Relaxed structures from a DFT study of these cases:
- MoO2Cl2 adsorbed on a full inhibitor layer of aniline (bound by aniline → C6H6N* + ½ H2; 2.6 per nm²), less one molecule per cell, on bare Mo(110)
- the reaction [C6H5N]H* + MoO2Cl2 → [C6H5N]MoO2Cl* + HCl at a full inhibitor layer of aniline (bound by aniline → C6H6N* + ½ H2; 2.6 per nm²) on bare Mo(110)
- the reaction MoO2Cl2 → MoO2Cl* + Cl* at a full inhibitor layer of aniline (bound by aniline → C6H6N* + ½ H2; 2.6 per nm²), less one molecule per cell, on bare Mo(110)
- the reaction MoO2Cl2 → MoO2Cl* + Cl* at a full inhibitor layer of aniline (bound by aniline → C6H6N* + ½ H2; 2.6 per nm²) on bare Mo(110)
- MoO2Cl2 adsorbed on a full inhibitor layer of aniline (bound by aniline → C6H6N* + ½ H2; 2.6 per nm²) on bare Mo(110)
- the reaction MoO2Cl2 → MoOCl2* + O* at a full inhibitor layer of aniline (bound by aniline → C6H6N* + ½ H2; 2.6 per nm²) on bare Mo(110)

They can include metastable forms and reference structures, such as a clean host or a free molecule. Learned potentials proposed many of the starting structures, and made any amorphous part.

A slab (C24Cl2H24Mo89N4O2), relaxed in r2SCAN+rVV10 with the first 44 atoms held:
145
Lattice="12.9631 0 0 -6.1003 11.8623 0 0 0 27.5" pbc="T T F"
Mo 6.482 0 6
Mo 9.15 0.539 6
Mo 11.819 1.078 6
Mo 1.525 1.618 6
Mo 4.194 2.157 6
Mo 6.863 2.696 6
Mo 9.532 3.235 6
Mo -0.762 3.774 6
Mo 1.906 4.314 6
Mo 4.575 4.853 6
Mo 7.244 5.392 6
Mo -3.05 5.931 6
Mo -0.381 6.47 6
Mo 2.288 7.01 6
Mo 4.957 7.549 6
Mo 7.625 8.088 6
Mo -2.669 8.627 6
Mo 0 9.166 6
Mo 2.669 9.706 6
Mo 5.338 10.245 6
Mo -4.957 10.784 6
Mo -2.288 11.323 6
Mo 0 0 8.223
Mo 2.669 0.539 8.223
Mo 5.338 1.078 8.223
Mo 8.007 1.618 8.223
Mo 10.676 2.157 8.223
Mo 0.381 2.696 8.223
Mo 3.05 3.235 8.223
Mo 5.719 3.774 8.223
Mo 8.388 4.314 8.223
Mo -1.906 4.853 8.223
Mo 0.763 5.392 8.223
Mo 3.431 5.931 8.223
Mo 6.1 6.47 8.223
Mo 8.769 7.01 8.223
Mo -1.525 7.549 8.223
Mo 1.144 8.088 8.223
Mo 3.813 8.627 8.223
Mo 6.482 9.166 8.223
Mo -3.813 9.706 8.223
Mo -1.144 10.245 8.223
Mo 1.525 10.784 8.223
Mo 4.194 11.323 8.223
Mo 11.819 1.064 10.437
Mo 1.516 1.598 10.376
Mo 6.867 2.681 10.441
Mo 9.535 3.233 10.441
Mo 4.587 4.855 10.43
Mo 2.288 6.995 10.439
Mo 4.946 7.53 10.378
Mo -2.663 8.614 10.437
Mo 0.006 9.164 10.438
Mo -4.945 10.786 10.428
Mo 6.475 0.043 10.463
Mo 9.174 0.539 10.515
Mo 4.186 2.155 10.475
Mo -0.791 3.802 10.458
Mo 1.916 4.311 10.473
Mo 7.231 5.406 10.457
Mo -3.058 5.976 10.464
Mo -0.358 6.47 10.516
Mo 7.617 8.087 10.476
Mo 2.641 9.732 10.457
Mo 5.347 10.24 10.472
Mo -2.298 11.339 10.456
Mo 0.497 2.653 12.538
Mo 8.455 4.301 12.541
Mo 3.929 8.587 12.541
Mo -1.069 10.225 12.532
Mo 2.709 0.547 12.607
Mo 3.027 3.253 12.578
Mo 5.636 3.755 12.631
Mo -1.85 4.829 12.611
Mo 3.44 5.92 12.642
Mo 6.135 6.478 12.613
Mo 6.464 9.181 12.579
Mo -3.889 9.695 12.627
Mo 1.577 10.763 12.605
Mo -6.094 11.853 12.636
Mo 7.982 1.695 12.738
Mo 10.757 2.137 12.71
Mo -1.547 7.631 12.737
Mo 1.228 8.065 12.712
Mo 5.329 1.027 12.796
Mo 0.706 5.444 12.768
Mo 8.768 6.958 12.772
Mo 4.141 11.374 12.759
N 7.37 5.859 14.305
N -2.174 11.821 14.336
N -0.696 4.613 14.396
N 2.735 10.54 14.392
C 7.085 4.443 14.47
C -2.452 10.4 14.474
C -0.638 3.189 14.56
C 2.802 9.114 14.563
C 0.781 1.153 14.714
C 0.683 2.607 14.701
C 8.173 3.494 14.682
C 4.224 7.08 14.726
C 4.123 8.534 14.708
C -1.363 9.452 14.69
C 11.282 0.943 14.801
C 6.561 1.618 14.846
C 5.479 2.593 14.822
C 5.753 4.005 14.8
C 1.759 6.867 14.803
C -2.973 7.572 14.829
C -4.058 8.542 14.811
C -3.785 9.951 14.796
C 12.596 0.316 14.858
C 7.92 2.097 14.933
C 11.153 2.386 14.855
C 3.074 6.245 14.866
C -1.619 8.053 14.936
C 1.628 8.311 14.854
H 9.107 3.921 15.027
H 1.732 0.764 15.063
H 5.174 6.693 15.08
H -0.438 9.881 15.057
H 3.947 0.42 15.249
H 1.449 3.198 15.2
H -1.01 5.097 15.239
H 7.484 6.294 15.226
H 4.893 9.126 15.2
H 2.53 11.053 15.25
H 10.484 0.381 15.28
H 6.366 0.661 15.319
H 4.526 2.318 15.263
H 5.061 4.688 15.266
H 0.958 6.3 15.271
H -3.159 6.61 15.291
H 7.958 8.254 15.257
H -4.486 10.631 15.254
H 3.162 5.311 15.412
H 0.828 8.75 15.433
H 6.584 11.247 15.408
H 8.623 1.55 15.549
H 10.368 2.827 15.452
H -0.926 7.49 15.552
O -2.484 5.027 16.846
O 7.893 6.137 17.184
Mo 9.1 5.134 17.853
Cl 8.274 3.05 18.283
Cl 9.699 5.895 19.907

A slab (C24Cl2H24Mo89N4O2, net moment 0.7 μB), relaxed in r2SCAN+rVV10 with the first 44 atoms held:
145
Lattice="12.9631 0 0 -6.1003 11.8623 0 0 0 27.5" pbc="T T F"
Mo 6.482 0 6
Mo 9.15 0.539 6
Mo 11.819 1.078 6
Mo 1.525 1.618 6
Mo 4.194 2.157 6
Mo 6.863 2.696 6
Mo 9.532 3.235 6
Mo -0.762 3.774 6
Mo 1.906 4.314 6
Mo 4.575 4.853 6
Mo 7.244 5.392 6
Mo -3.05 5.931 6
Mo -0.381 6.47 6
Mo 2.288 7.01 6
Mo 4.957 7.549 6
Mo 7.625 8.088 6
Mo -2.669 8.627 6
Mo 0 9.166 6
Mo 2.669 9.706 6
Mo 5.338 10.245 6
Mo -4.957 10.784 6
Mo -2.288 11.323 6
Mo 0 0 8.223
Mo 2.669 0.539 8.223
Mo 5.338 1.078 8.223
Mo 8.007 1.618 8.223
Mo 10.676 2.157 8.223
Mo 0.381 2.696 8.223
Mo 3.05 3.235 8.223
Mo 5.719 3.774 8.223
Mo 8.388 4.314 8.223
Mo -1.906 4.853 8.223
Mo 0.763 5.392 8.223
Mo 3.431 5.931 8.223
Mo 6.1 6.47 8.223
Mo 8.769 7.01 8.223
Mo -1.525 7.549 8.223
Mo 1.144 8.088 8.223
Mo 3.813 8.627 8.223
Mo 6.482 9.166 8.223
Mo -3.813 9.706 8.223
Mo -1.144 10.245 8.223
Mo 1.525 10.784 8.223
Mo 4.194 11.323 8.223
Mo 11.82 1.064 10.438
Mo 1.516 1.598 10.376
Mo 6.866 2.681 10.441
Mo 9.536 3.234 10.439
Mo 4.586 4.856 10.43
Mo 2.288 6.995 10.44
Mo 4.946 7.53 10.377
Mo -2.664 8.614 10.437
Mo 0.007 9.164 10.438
Mo -4.945 10.786 10.428
Mo 6.475 0.042 10.463
Mo 9.174 0.539 10.514
Mo 4.186 2.156 10.475
Mo -0.791 3.802 10.458
Mo 1.916 4.311 10.473
Mo 7.231 5.407 10.457
Mo -3.058 5.976 10.463
Mo -0.358 6.47 10.516
Mo 7.617 8.087 10.476
Mo 2.641 9.732 10.457
Mo 5.347 10.24 10.472
Mo -2.298 11.339 10.457
Mo 0.497 2.653 12.538
Mo 8.458 4.3 12.536
Mo 3.929 8.587 12.541
Mo -1.068 10.225 12.532
Mo 2.709 0.547 12.608
Mo 3.027 3.252 12.577
Mo 5.635 3.755 12.63
Mo -1.85 4.829 12.612
Mo 3.441 5.922 12.642
Mo 6.136 6.477 12.614
Mo 6.463 9.181 12.579
Mo -3.889 9.695 12.627
Mo 1.577 10.763 12.607
Mo -6.095 11.854 12.637
Mo 7.981 1.695 12.736
Mo 10.758 2.135 12.71
Mo -1.549 7.63 12.736
Mo 1.228 8.064 12.711
Mo 5.328 1.028 12.796
Mo 0.706 5.443 12.769
Mo 8.766 6.959 12.773
Mo 4.14 11.374 12.761
N 7.368 5.86 14.304
N -2.175 11.822 14.337
N -0.697 4.612 14.396
N 2.735 10.539 14.392
C 7.085 4.445 14.468
C -2.452 10.401 14.474
C -0.639 3.189 14.561
C 2.801 9.113 14.563
C 0.78 1.154 14.719
C 0.682 2.607 14.702
C 8.172 3.495 14.676
C 4.222 7.079 14.732
C 4.123 8.533 14.708
C -1.363 9.454 14.692
C 11.282 0.943 14.802
C 6.563 1.619 14.846
C 5.48 2.594 14.82
C 5.754 4.005 14.799
C 1.757 6.867 14.804
C -2.971 7.573 14.828
C -4.058 8.542 14.812
C -3.786 9.951 14.796
C 12.596 0.317 14.86
C 7.921 2.099 14.931
C 11.153 2.386 14.855
C 3.073 6.245 14.869
C -1.618 8.055 14.937
C 1.627 8.31 14.854
H 9.106 3.922 15.025
H 1.731 0.765 15.069
H 5.172 6.692 15.089
H -0.438 9.884 15.058
H 3.947 0.42 15.25
H 1.447 3.2 15.199
H -1.019 5.093 15.239
H 7.478 6.293 15.228
H 4.892 9.124 15.201
H 2.529 11.051 15.25
H 10.484 0.381 15.28
H 6.369 0.663 15.322
H 4.529 2.319 15.264
H 5.064 4.686 15.27
H 0.956 6.3 15.271
H -3.155 6.611 15.29
H 7.961 8.252 15.261
H -4.486 10.631 15.256
H 3.16 5.309 15.411
H 0.828 8.749 15.432
H 6.584 11.247 15.408
H 10.368 2.827 15.452
H 8.623 1.556 15.552
H -0.927 7.491 15.552
O -2.475 5.029 16.811
O 7.875 6.181 17.15
Mo 9.095 5.17 17.809
Cl 8.248 3.086 18.269
Cl 9.684 5.882 19.895

A slab (C24Cl2H24Mo89N4O2), relaxed in r2SCAN+rVV10 with the first 44 atoms held:
145
Lattice="12.9631 0 0 -6.1003 11.8623 0 0 0 27.5" pbc="T T F"
Mo 6.482 0 6
Mo 9.15 0.539 6
Mo 11.819 1.078 6
Mo 1.525 1.618 6
Mo 4.194 2.157 6
Mo 6.863 2.696 6
Mo 9.532 3.235 6
Mo -0.762 3.774 6
Mo 1.906 4.314 6
Mo 4.575 4.853 6
Mo 7.244 5.392 6
Mo -3.05 5.931 6
Mo -0.381 6.47 6
Mo 2.288 7.01 6
Mo 4.957 7.549 6
Mo 7.625 8.088 6
Mo -2.669 8.627 6
Mo 0 9.166 6
Mo 2.669 9.706 6
Mo 5.338 10.245 6
Mo -4.957 10.784 6
Mo -2.288 11.323 6
Mo 0 0 8.223
Mo 2.669 0.539 8.223
Mo 5.338 1.078 8.223
Mo 8.007 1.618 8.223
Mo 10.676 2.157 8.223
Mo 0.381 2.696 8.223
Mo 3.05 3.235 8.223
Mo 5.719 3.774 8.223
Mo 8.388 4.314 8.223
Mo -1.906 4.853 8.223
Mo 0.763 5.392 8.223
Mo 3.431 5.931 8.223
Mo 6.1 6.47 8.223
Mo 8.769 7.01 8.223
Mo -1.525 7.549 8.223
Mo 1.144 8.088 8.223
Mo 3.813 8.627 8.223
Mo 6.482 9.166 8.223
Mo -3.813 9.706 8.223
Mo -1.144 10.245 8.223
Mo 1.525 10.784 8.223
Mo 4.194 11.323 8.223
Mo 11.824 1.064 10.436
Mo 1.519 1.606 10.39
Mo 6.858 2.679 10.435
Mo 9.533 3.225 10.441
Mo 4.577 4.872 10.435
Mo 7.234 5.422 10.446
Mo 9.894 5.959 10.434
Mo 4.94 7.56 10.391
Mo -2.668 8.605 10.446
Mo 0.017 9.145 10.448
Mo -4.942 10.786 10.424
Mo 6.466 0.018 10.481
Mo 9.154 0.537 10.502
Mo 4.199 2.143 10.463
Mo -0.781 3.787 10.471
Mo 1.908 4.304 10.471
Mo -0.376 6.45 10.452
Mo 2.271 7.002 10.485
Mo 7.624 8.09 10.488
Mo 2.67 9.732 10.483
Mo 5.341 10.241 10.471
Mo -2.3 11.338 10.475
Mo 8.451 4.311 12.525
Mo 3.502 5.991 12.548
Mo 2.699 0.565 12.612
Mo 0.455 2.592 12.597
Mo 3.015 3.247 12.562
Mo 5.673 3.803 12.596
Mo -1.901 4.857 12.59
Mo 6.13 6.488 12.629
Mo -1.544 7.543 12.637
Mo 1.158 8.04 12.616
Mo 3.853 8.578 12.632
Mo 6.43 9.164 12.557
Mo -3.85 9.694 12.647
Mo -1.071 10.197 12.606
Mo 1.557 10.755 12.621
Mo 6.858 11.837 12.611
Mo 7.941 1.699 12.728
Mo 10.7 2.129 12.689
Mo 5.295 1.07 12.802
Mo 0.707 5.335 12.754
Mo 8.758 6.992 12.821
Mo 4.176 11.41 12.762
N -0.747 4.558 14.341
N 3.838 0.135 14.381
N 7.327 6.018 14.373
N 2.834 10.657 14.35
H 1.423 2.922 14.466
C -0.779 3.129 14.474
C 7.056 4.601 14.499
Cl 2.574 4.913 14.542
C -2.437 10.57 14.54
C 0.521 0.97 14.689
C 8.131 3.662 14.719
C 12.263 0.223 14.839
C 6.525 1.769 14.834
C 5.439 2.742 14.782
C 5.716 4.149 14.769
C -2.707 7.699 14.81
C -3.883 8.56 14.801
C -1.265 9.765 14.808
C -3.743 9.995 14.804
C 11.019 0.976 14.871
C 7.879 2.255 14.933
C 0.499 2.445 14.912
C 10.99 2.412 14.852
C -1.401 8.316 14.859
C 3.046 9.352 14.893
H 1.422 0.509 15.083
H 9.057 4.099 15.072
H 0.955 8.95 15.08
H 5.182 9.576 15.072
H 2.624 11.314 15.103
H 4.481 2.471 15.207
H 4.995 4.848 15.171
H -0.752 5.056 15.232
C 4.342 8.914 15.243
H 3.736 0.643 15.261
H 6.323 0.824 15.331
H 7.216 6.499 15.267
H -2.793 6.734 15.299
H 8.178 8.196 15.28
C 1.941 8.574 15.328
H -0.458 10.251 15.348
H -4.509 10.585 15.287
H 10.212 0.517 15.423
H 10.235 2.921 15.428
H -0.643 7.754 15.393
H 6.199 11.179 15.433
H 8.565 1.702 15.562
C 4.495 7.788 16.077
C 2.109 7.491 16.17
H 5.492 7.506 16.397
H 1.254 6.927 16.525
C 3.399 7.107 16.562
Mo 0.816 2.881 16.953
O 0.441 4.546 17.097
H 3.527 6.269 17.237
Cl 3.021 2.311 17.377
O -0.299 1.853 17.717

A slab (C24Cl2H24Mo89N4O2, net moment 0.8 μB), relaxed in r2SCAN+rVV10 with the first 44 atoms held:
145
Lattice="12.9631 0 0 -6.1003 11.8623 0 0 0 27.5" pbc="T T F"
Mo 6.482 0 6
Mo 9.15 0.539 6
Mo 11.819 1.078 6
Mo 1.525 1.618 6
Mo 4.194 2.157 6
Mo 6.863 2.696 6
Mo 9.532 3.235 6
Mo -0.762 3.774 6
Mo 1.906 4.314 6
Mo 4.575 4.853 6
Mo 7.244 5.392 6
Mo -3.05 5.931 6
Mo -0.381 6.47 6
Mo 2.288 7.01 6
Mo 4.957 7.549 6
Mo 7.625 8.088 6
Mo -2.669 8.627 6
Mo 0 9.166 6
Mo 2.669 9.706 6
Mo 5.338 10.245 6
Mo -4.957 10.784 6
Mo -2.288 11.323 6
Mo 0 0 8.223
Mo 2.669 0.539 8.223
Mo 5.338 1.078 8.223
Mo 8.007 1.618 8.223
Mo 10.676 2.157 8.223
Mo 0.381 2.696 8.223
Mo 3.05 3.235 8.223
Mo 5.719 3.774 8.223
Mo 8.388 4.314 8.223
Mo -1.906 4.853 8.223
Mo 0.763 5.392 8.223
Mo 3.431 5.931 8.223
Mo 6.1 6.47 8.223
Mo 8.769 7.01 8.223
Mo -1.525 7.549 8.223
Mo 1.144 8.088 8.223
Mo 3.813 8.627 8.223
Mo 6.482 9.166 8.223
Mo -3.813 9.706 8.223
Mo -1.144 10.245 8.223
Mo 1.525 10.784 8.223
Mo 4.194 11.323 8.223
Mo 11.823 1.064 10.435
Mo 1.518 1.606 10.388
Mo 6.857 2.679 10.435
Mo 9.534 3.227 10.442
Mo 4.577 4.872 10.433
Mo 7.235 5.422 10.446
Mo 9.892 5.958 10.433
Mo 4.941 7.562 10.389
Mo -2.668 8.605 10.446
Mo 0.018 9.145 10.446
Mo -4.941 10.786 10.423
Mo 6.465 0.016 10.483
Mo 9.154 0.537 10.502
Mo 4.199 2.14 10.462
Mo -0.78 3.788 10.473
Mo 1.909 4.301 10.472
Mo -0.377 6.448 10.45
Mo 2.272 7.001 10.485
Mo 7.624 8.091 10.487
Mo 2.669 9.732 10.483
Mo 5.339 10.241 10.47
Mo -2.299 11.337 10.477
Mo 8.449 4.313 12.525
Mo 3.508 5.995 12.545
Mo 2.697 0.566 12.615
Mo 0.463 2.579 12.609
Mo 3.019 3.246 12.561
Mo 5.673 3.806 12.596
Mo -1.9 4.859 12.597
Mo 6.133 6.489 12.627
Mo -1.549 7.542 12.627
Mo 1.158 8.041 12.618
Mo 3.851 8.578 12.631
Mo 6.431 9.166 12.554
Mo -3.849 9.697 12.646
Mo -1.065 10.188 12.612
Mo 1.555 10.757 12.625
Mo 6.859 11.841 12.603
Mo 7.939 1.7 12.728
Mo 10.705 2.132 12.69
Mo 0.706 5.334 12.748
Mo 5.295 1.074 12.805
Mo 8.763 6.994 12.824
Mo 4.171 11.413 12.762
N -0.754 4.563 14.342
N 3.836 0.156 14.379
N 7.329 6.029 14.373
N 2.836 10.659 14.351
H 1.411 2.947 14.534
C -0.782 3.131 14.481
C 7.059 4.612 14.501
Cl 2.568 4.921 14.521
C -2.434 10.593 14.542
C 0.517 0.985 14.687
C 8.134 3.675 14.724
C 12.264 0.231 14.832
C 6.529 1.781 14.834
C 10.984 2.416 14.848
C 5.443 2.752 14.787
C 5.719 4.159 14.769
C -2.688 7.718 14.799
C -1.384 8.347 14.841
C -3.868 8.574 14.804
C -1.256 9.797 14.812
C -3.736 10.009 14.806
C 11.015 0.979 14.863
C 7.883 2.268 14.933
C 0.484 2.456 14.917
C 3.046 9.353 14.895
H 1.415 0.53 15.088
H 9.059 4.113 15.079
H 0.957 8.968 15.094
H 5.183 9.571 15.07
H 2.624 11.316 15.102
H 4.487 2.481 15.216
H 4.996 4.856 15.17
H -0.712 5.058 15.235
C 4.341 8.912 15.242
H 3.69 0.674 15.251
H 6.328 0.837 15.331
H 7.214 6.511 15.266
H -2.761 6.757 15.298
H 8.199 8.203 15.289
C 1.94 8.58 15.331
H -4.507 10.595 15.284
H 10.211 0.516 15.417
H 10.231 2.922 15.429
H -0.622 7.782 15.364
H -0.462 10.283 15.37
H 6.204 11.185 15.422
H 8.569 1.715 15.562
C 4.492 7.782 16.071
C 2.105 7.492 16.167
H 5.489 7.497 16.39
H 1.252 6.925 16.524
C 3.395 7.1 16.553
Mo 0.711 2.916 17.023
O 0.478 4.626 17.081
Cl 2.916 2.104 17.219
H 3.519 6.258 17.223
O -0.483 1.926 17.729

A slab (C24Cl2H24Mo89N4O2), relaxed in r2SCAN+rVV10 with the first 44 atoms held:
145
Lattice="12.9631 0 0 -6.1003 11.8623 0 0 0 27.5" pbc="T T F"
Mo 6.482 0 6
Mo 9.15 0.539 6
Mo 11.819 1.078 6
Mo 1.525 1.618 6
Mo 4.194 2.157 6
Mo 6.863 2.696 6
Mo 9.532 3.235 6
Mo -0.762 3.774 6
Mo 1.906 4.314 6
Mo 4.575 4.853 6
Mo 7.244 5.392 6
Mo -3.05 5.931 6
Mo -0.381 6.47 6
Mo 2.288 7.01 6
Mo 4.957 7.549 6
Mo 7.625 8.088 6
Mo -2.669 8.627 6
Mo 0 9.166 6
Mo 2.669 9.706 6
Mo 5.338 10.245 6
Mo -4.957 10.784 6
Mo -2.288 11.323 6
Mo 0 0 8.223
Mo 2.669 0.539 8.223
Mo 5.338 1.078 8.223
Mo 8.007 1.618 8.223
Mo 10.676 2.157 8.223
Mo 0.381 2.696 8.223
Mo 3.05 3.235 8.223
Mo 5.719 3.774 8.223
Mo 8.388 4.314 8.223
Mo -1.906 4.853 8.223
Mo 0.763 5.392 8.223
Mo 3.431 5.931 8.223
Mo 6.1 6.47 8.223
Mo 8.769 7.01 8.223
Mo -1.525 7.549 8.223
Mo 1.144 8.088 8.223
Mo 3.813 8.627 8.223
Mo 6.482 9.166 8.223
Mo -3.813 9.706 8.223
Mo -1.144 10.245 8.223
Mo 1.525 10.784 8.223
Mo 4.194 11.323 8.223
Mo 9.15 0.528 10.447
Mo 1.511 1.608 10.427
Mo 6.865 2.677 10.436
Mo 9.537 3.22 10.436
Mo -0.77 3.813 10.435
Mo -3.056 5.961 10.442
Mo 2.299 7.002 10.421
Mo 4.957 7.526 10.383
Mo 7.628 8.058 10.434
Mo -2.667 8.611 10.437
Mo -0.005 9.161 10.448
Mo 6.471 0.028 10.482
Mo 11.802 1.057 10.482
Mo 4.185 2.14 10.509
Mo 1.92 4.324 10.464
Mo 4.576 4.839 10.453
Mo 7.232 5.391 10.461
Mo -0.366 6.488 10.493
Mo 2.653 9.724 10.452
Mo 5.352 10.239 10.479
Mo -4.941 10.791 10.457
Mo -2.293 11.329 10.476
Mo 0.344 2.787 12.488
Mo 8.459 4.29 12.541
Mo 10.679 2.074 12.558
Mo -1.878 4.852 12.58
Mo 3.453 5.937 12.643
Mo 6.142 6.48 12.638
Mo 3.857 8.52 12.567
Mo 6.459 9.151 12.587
Mo -3.886 9.648 12.593
Mo -1.157 10.275 12.606
Mo 1.597 10.746 12.557
Mo 5.376 1.036 12.75
Mo 8.024 1.645 12.71
Mo 3.008 3.211 12.671
Mo 5.649 3.724 12.654
Mo 0.688 5.517 12.697
Mo 8.732 6.962 12.748
Mo -1.563 7.607 12.713
Mo 1.173 8.061 12.699
Mo 0.062 0.066 12.814
Mo 2.586 0.645 12.82
Mo 4.146 11.332 12.756
O 5.795 10.56 13.822
N -0.627 4.744 14.34
N 7.415 5.794 14.31
N -2.139 11.625 14.308
C -0.805 2.277 14.543
C 7.173 4.37 14.472
C 2.643 9.052 14.47
C -2.476 10.228 14.509
C 1.391 3.37 14.594
C -0.04 3.47 14.599
N 2.675 10.494 14.621
C 2.103 2.096 14.683
C 8.28 3.43 14.697
C 4.208 7.087 14.705
H 4.872 9.193 14.655
C -1.387 9.299 14.733
C 1.247 0.881 14.796
C -0.19 1.002 14.836
H 11.076 2.383 14.753
C 5.586 2.509 14.815
C 5.837 3.929 14.807
C 1.752 6.779 14.779
C -2.968 7.403 14.825
C -4.062 8.353 14.779
C 4.008 8.533 14.812
C -3.824 9.769 14.762
C 6.679 1.554 14.857
C 8.024 2.037 14.948
H 1.922 4.258 14.9
C 3.097 6.209 14.86
C -1.623 7.899 14.937
C 1.527 8.211 14.851
H 1.789 10.877 14.978
H 9.224 3.831 15.061
H 5.171 6.74 15.072
H -0.472 9.733 15.115
H 4.233 0.203 15.191
H -0.764 5.306 15.178
H 7.526 6.246 15.221
H 7.946 8.077 15.212
H -4.572 10.39 15.22
H 6.489 0.597 15.333
H 4.661 2.213 15.291
H 5.169 4.597 15.334
H 0.993 6.203 15.295
H -3.154 6.426 15.256
H 12.22 0.295 15.444
H 2.916 2.093 15.409
H 1.654 0.162 15.493
H 8.747 1.454 15.507
H 3.238 5.328 15.479
H -0.906 7.337 15.521
H 0.772 8.592 15.524
Mo 3.564 9.896 16.51
O 4.885 10.835 16.911
Cl 1.548 10.77 17.415
Cl 3.443 8.045 17.918

A slab (C24Cl2H24Mo89N4O2), relaxed in r2SCAN+rVV10 with the first 44 atoms held:
145
Lattice="12.9631 0 0 -6.1003 11.8623 0 0 0 27.5" pbc="T T F"
Mo 6.482 0 6
Mo 9.15 0.539 6
Mo 11.819 1.078 6
Mo 1.525 1.618 6
Mo 4.194 2.157 6
Mo 6.863 2.696 6
Mo 9.532 3.235 6
Mo -0.762 3.774 6
Mo 1.906 4.314 6
Mo 4.575 4.853 6
Mo 7.244 5.392 6
Mo -3.05 5.931 6
Mo -0.381 6.47 6
Mo 2.288 7.01 6
Mo 4.957 7.549 6
Mo 7.625 8.088 6
Mo -2.669 8.627 6
Mo 0 9.166 6
Mo 2.669 9.706 6
Mo 5.338 10.245 6
Mo -4.957 10.784 6
Mo -2.288 11.323 6
Mo 0 0 8.223
Mo 2.669 0.539 8.223
Mo 5.338 1.078 8.223
Mo 8.007 1.618 8.223
Mo 10.676 2.157 8.223
Mo 0.381 2.696 8.223
Mo 3.05 3.235 8.223
Mo 5.719 3.774 8.223
Mo 8.388 4.314 8.223
Mo -1.906 4.853 8.223
Mo 0.763 5.392 8.223
Mo 3.431 5.931 8.223
Mo 6.1 6.47 8.223
Mo 8.769 7.01 8.223
Mo -1.525 7.549 8.223
Mo 1.144 8.088 8.223
Mo 3.813 8.627 8.223
Mo 6.482 9.166 8.223
Mo -3.813 9.706 8.223
Mo -1.144 10.245 8.223
Mo 1.525 10.784 8.223
Mo 4.194 11.323 8.223
Mo 9.14 0.53 10.434
Mo 1.52 1.609 10.426
Mo 6.862 2.676 10.434
Mo 9.54 3.219 10.43
Mo -0.769 3.809 10.431
Mo -3.063 5.958 10.441
Mo 2.3 7.008 10.424
Mo 4.943 7.529 10.4
Mo 7.619 8.061 10.434
Mo -2.666 8.611 10.44
Mo 6.473 0.02 10.495
Mo 11.815 1.071 10.462
Mo 4.191 2.143 10.508
Mo 1.924 4.33 10.466
Mo 4.574 4.847 10.464
Mo 7.224 5.39 10.458
Mo -0.376 6.483 10.479
Mo 0.002 9.168 10.461
Mo 2.647 9.72 10.452
Mo 5.346 10.237 10.467
Mo -4.939 10.791 10.457
Mo -2.289 11.327 10.481
Mo 0.363 2.777 12.49
Mo 8.456 4.278 12.529
Mo 10.704 2.089 12.553
Mo -1.875 4.841 12.581
Mo 6.13 6.482 12.637
Mo 3.816 8.558 12.623
Mo 6.45 9.136 12.586
Mo -3.9 9.641 12.591
Mo -1.17 10.279 12.618
Mo 4.237 11.325 12.624
Mo 5.395 1.045 12.746
Mo 8.047 1.616 12.698
Mo 3.023 3.211 12.672
Mo 5.659 3.722 12.661
Mo 0.685 5.489 12.67
Mo 3.434 5.973 12.691
Mo -1.577 7.591 12.715
Mo 1.143 8.053 12.667
Mo 1.663 10.751 12.659
Mo 0.102 0.08 12.82
Mo 2.616 0.643 12.827
Mo 8.718 6.951 12.752
O 5.776 10.574 13.791
N -0.614 4.711 14.333
N 7.391 5.814 14.316
N -2.112 11.579 14.31
C 7.186 4.385 14.476
C 2.387 9.017 14.542
C -2.485 10.191 14.51
C -0.767 2.247 14.562
C -0.008 3.446 14.603
C 1.428 3.358 14.6
C 2.143 2.088 14.695
C 8.309 3.467 14.7
C 1.801 6.628 14.734
C -1.414 9.235 14.727
H 4.598 9.421 14.669
C 1.295 0.873 14.812
C 6.744 1.556 14.848
H 11.116 2.346 14.778
C 5.634 2.493 14.818
C 5.861 3.916 14.813
C 4.176 7.255 14.775
C -3.044 7.38 14.823
C 1.397 8.017 14.831
C -4.114 8.354 14.775
C -3.842 9.764 14.759
N 2.109 10.4 14.818
C -0.142 0.98 14.858
C 8.081 2.065 14.934
H 1.965 4.239 14.914
C 3.188 6.235 14.904
C -1.689 7.843 14.932
C 3.808 8.673 14.851
H 9.248 3.883 15.056
H 5.18 7.024 15.12
H -0.503 9.635 15.149
H 4.313 0.14 15.183
H -0.747 5.282 15.166
H 1.086 5.956 15.189
H 7.476 6.27 15.227
H 7.885 8.1 15.203
H -4.576 10.398 15.222
H 1.169 10.511 15.206
H 6.576 0.601 15.332
H 4.718 2.179 15.3
H 5.184 4.577 15.334
H -3.248 6.409 15.257
H 2.962 2.091 15.412
H 1.715 0.152 15.499
H 12.265 0.265 15.453
H 8.817 1.487 15.482
H 3.412 5.361 15.506
H -0.997 7.258 15.524
H 0.601 8.277 15.511
Mo 3.314 10.102 16.537
O 4.477 11.285 16.734
Cl 1.339 10.729 17.668
Cl 3.636 8.321 18.008
